Relaxed structures from a DFT study of a free-standing 0.46 nm diameter [110] nanowire of PtAl (P213); 8 atoms per repeat

They can include metastable forms, forms that only their symmetry keeps from distorting, and reference structures, such as a clean host or a free molecule. Many lattices were held, and may come from another functional.

A wire (4 Al and 4 Pt atoms), relaxed in PBEsol:
8
Lattice="6.8977 0 0 0 15.4 0 0 -7.7 13.3368" pbc="T F F"
Pt 5.157 3.84 5.349
Al 0.233 5.248 5.79
Al 3.485 2.152 5.993
Al 2.97 4.737 6.138
Pt 1.205 2.96 6.171
Al 5.491 3.808 7.745
Pt 3.187 3.346 8.106
Pt 0.779 4.709 8.055

A wire (4 Al and 4 Pt atoms), relaxed in PBEsol:
8
Lattice="6.8977 0 0 0 15.4 0 0 -7.7 13.3368" pbc="T F F"
Pt 5.077 3.902 5.325
Al 0.216 5.202 5.75
Al 3.483 2.164 6.003
Pt 1.201 2.923 6.199
Al 2.921 4.75 6.202
Al 5.507 3.801 7.71
Pt 0.798 4.727 8.028
Pt 3.215 3.332 8.13

A wire (4 Al and 4 Pt atoms), relaxed in r2SCAN:
8
Lattice="6.8977 0 0 0 15.4 0 0 -7.7 13.3368" pbc="T F F"
Pt 4.996 4.023 5.279
Al 0.238 5.107 5.715
Al 3.55 2.202 6.015
Pt 1.26 2.849 6.208
Al 2.874 4.741 6.276
Al 5.472 3.87 7.668
Pt 0.776 4.707 8.012
Pt 3.25 3.302 8.175
